Relaxed point defects in Sb2O3 (Pccn)

Each is one defect in a periodic cell, named by the atoms that it adds and removes. Nearby atoms may have rearranged, and its site needn't be the most stable one. Unless it was free, the lattice is the bulk crystal's, which may come from another functional.

One Sb vacancy (O48Sb31, net moment 1 μB), relaxed in r2SCAN+rVV10:
79
Lattice="0 0 10.7822 -9.7763 0 -16.1732 0 -12.3736 0" pbc="T T T"
O -9.008 -6.797 -14.085
O -8.587 -9.196 -13.416
Sb -9.543 -7.736 -12.369
O -9.036 -11.627 -11.644
Sb -7.168 -4.772 -11.649
O -7.983 -6.89 -11.455
O -8.592 -9.242 -10.664
Sb -9.663 -10.841 -9.921
O -6.562 -5.415 -9.86
Sb -7.515 -7.925 -9.633
Sb -6.932 -1.797 -9.331
O -8.238 -11.739 -8.882
O -9.035 -6.795 -8.858
O -5.858 -3.011 -8.178
O -8.304 -9.067 -7.981
O -6.32 -0.591 -7.581
O -5.648 -5.519 -7.207
Sb -9.512 -7.848 -7.066
Sb -7.785 -11.74 -6.977
Sb -4.727 -7.776 -6.978
O -8.67 -1.165 -6.636
Sb -5.062 -1.676 -6.368
O -4.177 -11.558 -6.235
Sb -7.19 -4.712 -6.216
O -8.166 -6.775 -6.097
O -5.987 -3.202 -5.498
O -3.717 -9.174 -5.284
O -9.402 -8.892 -5.345
O -5.858 -0.636 -4.819
Sb -4.738 -10.743 -4.49
O -6.605 -5.458 -4.471
Sb -7.887 -8.027 -4.387
Sb -2.635 -7.751 -4.344
Sb -7.349 -1.317 -3.656
O -3.185 -11.553 -3.59
Sb -5.08 -4.508 -3.64
O -8.033 -11.766 -3.547
O -4.101 -6.831 -3.385
O -5.993 -2.938 -2.792
O -3.679 -9.2 -2.602
O -1.734 -0.515 -2.102
Sb -7.534 -10.82 -1.921
O -6.541 -0.674 -1.919
Sb -2.601 -10.73 -1.81
O -5.566 -5.403 -1.824
Sb -4.686 -7.708 -1.668
Sb -5.041 -1.74 -1.227
Sb -0.685 -1.733 -1.04
O -4.091 -11.65 -0.915
Sb -2.326 -4.889 -0.751
O -3.118 -6.91 -0.649
O -0.877 -3.398 -0.144
O -6.107 -3.061 -0.116
O -3.705 -9.308 0.115
O -1.113 -0.77 0.584
O -5.477 -0.75 0.611
Sb -4.794 -10.97 0.814
O -1.648 -5.513 0.994
Sb -2.681 -7.97 1.175
Sb -2.457 -1.526 1.815
O -3.237 -11.688 1.877
Sb -4.957 -4.759 1.86
Sb -0.121 -4.57 1.868
O -4.198 -6.927 2.003
O -1.217 -2.983 2.614
O -3.643 -9.218 2.814
O -1.749 -0.639 3.453
Sb -2.618 -10.806 3.6
O -0.693 -5.348 3.661
Sb -0.219 -1.583 4.323
Sb -2.286 -4.606 4.539
O -3.187 -6.836 4.692
O -1.332 -2.952 5.344
O -0.779 -0.605 6.039
O -1.683 -5.413 6.282
Sb -2.246 -1.553 6.949
Sb -0.077 -4.822 7.261
O -1.062 -2.828 8.073
O -0.855 -5.631 8.917
